Relaxed point defects in HfTiO4 (P21212)

Each is one defect in a periodic cell, named by the atoms that it adds and removes. Nearby atoms may have rearranged, and its site needn't be the most stable one. Unless it was free, the lattice is the bulk crystal's, which may come from another functional.

One interstitial S atom (Hf16O64STi16, charge +5, atomic moments summing to 0.9 μB), loosely relaxed in r2SCAN:
97
Lattice="-9.4136 0 5.6351 -9.4136 0 -5.6351 0 -10.1652 5.6351" pbc="T T T"
Hf -9.37 -0.011 -5.197
O -8.286 -0.859 -3.536
Ti -9.407 -2.507 -3.23
Ti -11.857 -0.058 -2.352
Ti -6.944 -0.194 -2.335
O -8.175 -3.404 -2.077
O -10.678 -1.636 -2.09
O -5.913 -1.677 -2.042
O -8.117 -5.894 -0.869
O -10.754 -4.272 -0.85
O -6.052 -4.255 -0.828
O -12.806 -0.803 -0.81
O -8.076 -0.8 -0.845
O -3.36 -0.831 -0.802
Hf -11.784 -2.542 -0.494
Hf -7.075 -2.565 -0.39
Hf -9.436 -5.062 0.35
Hf -4.754 -5.079 0.447
Hf -4.721 -0.003 0.436
Hf -14.039 -5.082 0.519
Hf -9.454 -0.024 0.452
O -8.34 -8.337 0.82
O -5.902 -6.855 0.843
O -10.478 -6.774 0.843
O -3.709 -3.404 0.832
O -10.45 -1.778 0.823
O -5.75 -1.716 0.85
O -0.993 -1.691 0.83
O -8.364 -3.45 0.87
O -13.051 -3.336 0.853
O -15.149 -1.683 0.892
O -10.588 -9.3 2.045
O -5.802 -9.231 2.135
O -8.09 -6.2 2.116
O -12.984 -5.968 2.11
O -3.618 -6.007 2.077
O -10.459 -4.263 2.118
O -15.204 -4.152 2.091
O -5.821 -4.215 2.121
O -1.111 -4.174 2.099
O -8.314 -0.953 2.061
O -13.009 -0.878 2.115
O -3.618 -0.908 2.098
S -7.15 -7.459 2.221
Ti -9.827 -7.69 2.334
Ti -4.387 -7.693 2.346
Ti -9.481 -2.57 2.35
Ti -14.072 -7.645 2.383
Ti -4.719 -2.556 2.392
Ti -14.029 -2.529 2.378
Ti -2.341 -5.055 3.218
Ti -16.494 -4.997 3.181
Ti -7.036 -0.095 3.159
O -8.05 -8.282 3.3
O -6.116 -6.888 3.3
Ti -11.811 -5.002 3.289
Ti -11.688 -0.1 3.272
Ti -7.051 -4.806 3.43
O -12.868 -8.523 3.543
O -15.342 -6.693 3.479
O -1.264 -6.727 3.537
O -3.463 -3.446 3.539
O -3.411 -8.565 3.571
O -10.696 -6.701 3.566
O -12.85 -3.414 3.567
O -8.173 -3.395 3.605
O -10.656 -1.696 3.555
O -5.957 -1.681 3.56
O -15.434 -9.37 4.775
O -10.68 -9.305 4.752
O -6.065 -9.301 4.809
O -1.279 -9.338 4.815
O -12.836 -5.915 4.829
O -8.041 -5.904 4.815
O -3.435 -5.937 4.774
O -10.743 -4.267 4.834
O -5.997 -4.227 4.842
O -8.081 -0.815 4.792
Hf -16.494 -7.643 4.852
Hf -2.373 -7.642 5.149
Hf -11.741 -7.606 5.159
Hf -11.764 -2.55 5.262
Hf -7.063 -2.467 5.286
Hf -7.071 -7.622 5.354
Hf -14.167 -10.162 6.082
Hf -9.398 -5.079 6.104
O -8.43 -8.477 6.434
O -5.704 -6.773 6.444
O -13.059 -8.46 6.459
O -3.672 -8.449 6.46
O -10.456 -6.796 6.467
O -8.368 -3.366 6.5
O -10.543 -9.303 7.716
O -5.821 -9.264 7.707
O -8.299 -5.995 7.715
Ti -9.482 -7.624 8.011
O -8.203 -8.578 9.092

One interstitial Al atom (AlHf16O64Ti16, charge +3), loosely relaxed in r2SCAN:
97
Lattice="-9.4136 0 5.6351 -9.4136 0 -5.6351 0 -10.1652 5.6351" pbc="T T T"
O -8.357 -0.774 -3.419
Ti -9.458 -2.672 -3.339
Ti -6.769 -0.031 -2.483
O -8.174 -3.404 -2.127
O -5.932 -1.648 -2.1
O -10.561 -1.521 -2.124
O -8.1 -5.897 -0.86
O -10.725 -4.203 -0.874
O -12.792 -0.788 -0.896
O -3.401 -0.824 -0.851
O -6.067 -4.212 -0.838
O -8.253 -0.75 -0.828
Hf -11.726 -2.494 -0.49
Hf -7.131 -2.502 -0.467
Hf -9.408 -10.157 0.403
Hf -9.419 -5.052 0.385
Hf -4.702 -5.075 0.363
Hf -4.726 -0.011 0.42
Hf -14.117 -5.073 0.456
O -8.387 -8.43 0.801
O -10.448 -6.795 0.812
O -5.711 -6.79 0.783
O -8.401 -3.359 0.819
O -3.694 -3.357 0.785
O -13.079 -3.326 0.778
O -15.168 -1.662 0.83
O -5.794 -1.707 0.795
O -1.019 -1.715 0.801
O -10.47 -1.726 0.859
O -5.754 -9.227 2.022
O -3.65 -0.92 2.022
O -13.02 -5.978 2.07
O -8.295 -5.958 2.055
O -3.599 -5.936 2.069
O -15.21 -4.169 2.071
O -10.517 -4.223 2.085
O -5.805 -4.212 2.067
O -1.111 -4.189 2.057
O -13.007 -0.877 2.079
O -10.463 -9.37 2.216
O -8.273 -0.935 2.172
Ti -14.188 -7.593 2.343
Ti -9.358 -7.478 2.296
Ti -14.042 -2.558 2.345
Ti -4.643 -7.539 2.35
Ti -9.452 -2.635 2.441
Ti -4.759 -2.613 2.35
Ti -12.049 -10.116 3.15
Ti -11.766 -5.131 3.231
Ti -16.464 -5.019 3.228
Ti -7.012 -5.083 3.251
Ti -2.392 -5.069 3.252
O -8.259 -8.625 3.509
O -12.886 -8.499 3.534
O -3.475 -8.49 3.525
O -5.967 -6.752 3.49
O -15.361 -6.7 3.506
O -10.645 -6.742 3.507
O -1.252 -6.685 3.545
O -8.153 -3.461 3.545
O -12.872 -3.446 3.508
O -3.44 -3.394 3.492
O -5.93 -1.656 3.524
O -10.66 -1.643 3.531
Al -9.409 -10.156 3.553
O -6.026 -9.358 4.74
O -10.565 -9.396 4.808
O -15.418 -9.322 4.785
O -1.342 -9.328 4.838
O -12.752 -5.936 4.796
O -8.095 -5.944 4.76
O -3.391 -5.874 4.782
O -6.014 -4.275 4.782
O -10.718 -4.248 4.779
O -8.061 -0.82 4.836
Hf -7.092 -7.654 5.144
Hf -16.471 -7.604 5.157
Hf -11.686 -7.645 5.168
Hf -2.38 -7.621 5.163
Hf -11.761 -2.543 5.159
Hf -7.024 -2.529 5.163
Hf -9.398 -5.096 6.021
Hf -14.094 -10.138 6.055
Hf -9.409 -10.157 6.426
O -13.026 -8.44 6.431
O -5.74 -6.821 6.411
O -8.371 -3.351 6.448
O -3.651 -8.484 6.466
O -8.35 -8.42 6.494
O -10.419 -6.787 6.454
O -5.813 -9.269 7.713
O -8.3 -5.924 7.72
O -10.544 -9.211 7.807
Ti -9.364 -7.518 8.077
Ti -11.802 -10.158 8.894
Ti -7.012 -10.162 8.894
O -8.159 -8.502 9.166

One interstitial Cu atom (CuHf16O64Ti16, charge +1), relaxed in r2SCAN:
97
Lattice="-9.4136 0 5.6351 -9.4136 0 -5.6351 0 -10.1652 5.6351" pbc="T T T"
Hf -9.415 -0.012 -5.226
O -8.286 -0.901 -3.558
Ti -9.411 -2.568 -3.29
Ti -6.852 -0.063 -2.446
O -10.675 -1.666 -2.154
O -8.161 -3.425 -2.126
O -5.918 -1.663 -2.116
O -8.092 -5.906 -0.855
O -10.734 -4.251 -0.862
O -6.031 -4.255 -0.852
O -12.834 -0.839 -0.882
O -8.105 -0.813 -0.796
O -3.391 -0.828 -0.847
Hf -11.743 -2.524 -0.512
Hf -7.079 -2.545 -0.465
Hf -14.111 -5.086 0.42
Hf -9.406 -5.061 0.399
Hf -4.707 -5.085 0.406
Hf -4.708 -0.012 0.434
Hf -9.412 -0.017 0.613
O -8.392 -8.446 0.78
O -10.446 -6.773 0.782
O -5.735 -6.802 0.794
O -13.077 -3.355 0.786
O -8.378 -3.362 0.813
O -3.68 -3.37 0.79
O -15.151 -1.695 0.806
O -10.459 -1.747 0.818
O -5.755 -1.723 0.798
O -1.025 -1.731 0.783
O -10.584 -9.286 2.058
O -5.766 -9.266 2.058
O -13.008 -5.977 2.07
O -3.591 -5.966 2.063
O -8.302 -5.94 2.061
O -15.209 -4.191 2.072
O -10.514 -4.21 2.084
O -5.812 -4.202 2.07
O -1.101 -4.203 2.071
O -12.999 -0.892 2.074
O -8.303 -0.912 2.132
O -3.628 -0.91 2.054
Ti -9.38 -7.541 2.306
Ti -14.048 -2.569 2.335
Ti -14.14 -7.61 2.355
Ti -4.668 -7.579 2.37
Ti -9.435 -2.592 2.413
Ti -4.74 -2.591 2.371
Ti -11.917 -10.151 3.184
Ti -16.459 -5.061 3.208
Ti -11.753 -5.12 3.213
Ti -7.047 -5.084 3.232
Ti -2.349 -5.076 3.213
Ti -7.041 -0.003 3.227
O -8.078 -8.393 3.443
O -12.893 -8.51 3.518
O -3.457 -8.508 3.509
O -15.362 -6.728 3.501
O -10.656 -6.748 3.507
O -5.93 -6.715 3.507
O -1.241 -6.728 3.515
O -12.861 -3.438 3.497
O -8.16 -3.442 3.526
O -3.462 -3.443 3.497
O -10.659 -1.659 3.516
O -5.95 -1.659 3.507
Cu -9.326 -9.881 3.578
O -6.012 -9.354 4.762
O -15.432 -9.342 4.787
O -1.327 -9.342 4.797
O -12.794 -5.907 4.779
O -8.077 -5.904 4.789
O -3.387 -5.907 4.779
O -10.724 -4.265 4.784
O -6.01 -4.251 4.782
O -8.082 -0.824 4.796
O -10.768 -9.381 4.883
Hf -16.471 -7.619 5.148
Hf -11.752 -7.617 5.171
Hf -7.057 -7.625 5.152
Hf -2.357 -7.624 5.16
Hf -11.766 -2.553 5.154
Hf -7.045 -2.535 5.169
Hf -14.102 -10.156 6.058
Hf -9.407 -5.085 6.056
O -3.675 -8.457 6.432
O -13.069 -8.439 6.435
O -8.369 -8.438 6.433
O -10.436 -6.8 6.443
O -5.735 -6.798 6.427
O -8.364 -3.375 6.436
O -5.814 -9.275 7.708
O -8.297 -5.963 7.717
O -10.515 -9.261 7.768
Ti -9.389 -7.583 8.033
Ti -11.777 -10.162 8.87
O -8.154 -8.509 9.141

One interstitial Cu atom (CuHf16O64Ti16, charge +3, atomic moments summing to 1.9 μB), loosely relaxed in r2SCAN:
97
Lattice="-9.4136 0 5.6351 -9.4136 0 -5.6351 0 -10.1652 5.6351" pbc="T T T"
Hf -9.371 -0.004 -5.192
O -8.303 -0.876 -3.529
Ti -9.414 -2.51 -3.235
Ti -11.831 -0.03 -2.369
Ti -7.026 -0.143 -2.315
O -8.169 -3.404 -2.098
O -5.951 -1.66 -2.076
O -10.672 -1.641 -2.091
O -8.112 -5.891 -0.862
O -10.731 -4.279 -0.806
O -6.041 -4.256 -0.836
O -12.804 -0.808 -0.807
O -8.102 -0.83 -0.827
O -3.369 -0.827 -0.809
Hf -11.767 -2.544 -0.468
Hf -7.067 -2.567 -0.406
Hf -4.749 -5.083 0.444
Hf -14.091 -5.086 0.46
Hf -9.393 -5.105 0.451
Hf -9.443 0 0.46
Hf -4.711 -0.011 0.454
O -8.295 -8.398 0.777
O -5.825 -6.854 0.777
O -3.699 -3.389 0.828
O -13.076 -3.346 0.838
O -10.458 -1.74 0.838
O -5.748 -1.722 0.84
O -1.008 -1.697 0.828
O -10.459 -6.81 0.86
O -8.378 -3.405 0.853
O -15.156 -1.682 0.853
O -10.551 -9.282 2.077
O -5.862 -9.207 2.125
Cu -7.06 -7.626 2.078
O -12.999 -5.962 2.096
O -8.258 -6.045 2.125
O -3.57 -5.97 2.078
O -15.22 -4.159 2.077
O -10.501 -4.219 2.122
O -5.819 -4.21 2.105
O -1.104 -4.178 2.111
O -13.034 -0.868 2.122
O -8.314 -0.928 2.077
O -3.604 -0.909 2.11
Ti -9.696 -7.662 2.425
Ti -14.086 -7.632 2.366
Ti -4.425 -7.59 2.427
Ti -9.457 -2.558 2.368
Ti -4.708 -2.577 2.4
Ti -14.078 -2.53 2.367
Ti -16.5 -5.006 3.181
Ti -7.037 -0.081 3.181
Ti -2.29 -5.057 3.267
Ti -11.826 -5.015 3.261
Ti -7.095 -4.945 3.319
Ti -11.709 -0.074 3.261
O -8.162 -8.449 3.45
O -5.958 -6.803 3.45
O -12.879 -8.515 3.541
O -15.348 -6.693 3.453
O -1.241 -6.737 3.54
O -12.872 -3.411 3.547
O -3.45 -3.446 3.545
O -10.662 -1.676 3.547
O -5.952 -1.682 3.536
O -3.411 -8.544 3.572
O -10.71 -6.709 3.572
O -8.169 -3.427 3.559
O -15.423 -9.361 4.775
O -10.715 -9.309 4.789
O -6.044 -9.349 4.818
O -1.279 -9.345 4.817
O -12.842 -5.907 4.816
O -8.078 -5.904 4.818
O -3.407 -5.944 4.788
O -10.752 -4.26 4.826
O -6.02 -4.258 4.809
O -8.082 -0.831 4.798
Hf -16.474 -7.626 4.875
Hf -11.777 -7.61 5.186
Hf -7.061 -7.626 5.232
Hf -2.344 -7.643 5.186
Hf -11.767 -2.544 5.237
Hf -7.054 -2.519 5.229
Hf -14.142 -10.146 6.086
Hf -9.41 -5.076 6.089
O -8.403 -8.46 6.427
O -5.718 -6.792 6.426
O -3.663 -8.457 6.462
O -13.076 -8.441 6.495
O -10.458 -6.795 6.462
O -8.372 -3.365 6.476
O -10.536 -9.291 7.73
O -5.813 -9.279 7.725
O -8.308 -5.974 7.725
Ti -9.45 -7.622 8.001
O -8.187 -8.559 9.089

One interstitial Cu atom (CuHf16O64Ti16, charge +2, atomic moments summing to 1 μB), loosely relaxed in r2SCAN:
97
Lattice="-9.4136 0 5.6351 -9.4136 0 -5.6351 0 -10.1652 5.6351" pbc="T T T"
O -8.304 -0.83 -3.491
Ti -9.479 -2.652 -3.309
Ti -6.812 -0.017 -2.451
O -10.714 -1.719 -2.177
O -8.177 -3.415 -2.13
O -5.926 -1.639 -2.112
Cu -9.408 -0.001 -2.117
O -8.091 -5.901 -0.86
O -10.74 -4.248 -0.861
O -6.044 -4.232 -0.855
O -12.808 -0.815 -0.88
O -3.392 -0.824 -0.852
O -8.16 -0.767 -0.812
Hf -11.744 -2.53 -0.491
Hf -7.1 -2.53 -0.479
Hf -9.408 -10.162 0.402
Hf -14.113 -5.08 0.433
Hf -9.412 -5.066 0.394
Hf -4.699 -5.08 0.373
Hf -4.716 -0.013 0.426
O -8.382 -8.438 0.787
O -10.437 -6.791 0.795
O -5.716 -6.797 0.782
O -8.389 -3.358 0.805
O -3.684 -3.364 0.782
O -13.085 -3.349 0.793
O -15.159 -1.683 0.814
O -10.46 -1.732 0.82
O -5.778 -1.715 0.788
O -1.018 -1.721 0.784
O -5.754 -9.244 2.043
O -3.647 -0.916 2.04
O -10.514 -9.337 2.142
O -13.013 -5.98 2.068
O -3.59 -5.951 2.055
O -8.29 -5.942 2.056
O -15.217 -4.181 2.069
O -10.516 -4.212 2.077
O -5.811 -4.209 2.054
O -1.112 -4.218 2.054
O -13.002 -0.887 2.075
O -8.29 -0.921 2.147
Ti -14.161 -7.6 2.344
Ti -9.328 -7.509 2.326
Ti -14.057 -2.564 2.343
Ti -4.645 -7.55 2.357
Ti -9.434 -2.606 2.417
Ti -4.757 -2.61 2.357
Ti -11.999 -10.15 3.179
Ti -11.752 -5.121 3.211
Ti -7.017 -5.078 3.242
Ti -2.38 -5.078 3.238
Ti -16.47 -5.047 3.21
Ti -7.025 0 3.24
O -12.889 -8.52 3.522
O -3.458 -8.499 3.509
O -8.108 -8.436 3.461
O -15.36 -6.713 3.499
O -10.64 -6.741 3.503
O -5.925 -6.715 3.499
O -1.247 -6.713 3.524
O -12.87 -3.445 3.502
O -8.153 -3.447 3.526
O -3.476 -3.443 3.499
O -10.659 -1.653 3.514
O -5.941 -1.662 3.509
O -10.65 -9.392 4.824
O -15.422 -9.334 4.783
O -6.006 -9.342 4.755
O -1.331 -9.336 4.813
O -12.771 -5.931 4.779
O -8.076 -5.91 4.775
O -3.393 -5.902 4.776
O -10.724 -4.259 4.775
O -6.008 -4.257 4.776
O -8.07 -0.822 4.815
Hf -7.071 -7.628 5.144
Hf -11.76 -2.546 5.15
Hf -16.468 -7.613 5.15
Hf -11.714 -7.633 5.153
Hf -2.356 -7.621 5.169
Hf -7.043 -2.535 5.169
Hf -9.403 -5.092 6.03
Hf -14.101 -10.146 6.061
Hf -9.406 -10.163 6.325
O -3.657 -8.474 6.448
O -13.036 -8.444 6.424
O -10.424 -6.802 6.439
O -5.73 -6.807 6.424
O -8.376 -3.367 6.433
O -8.353 -8.428 6.457
O -5.813 -9.273 7.709
O -8.299 -5.947 7.711
O -10.523 -9.238 7.78
Ti -9.379 -7.555 8.052
Ti -11.789 -10.159 8.875
O -8.155 -8.508 9.15
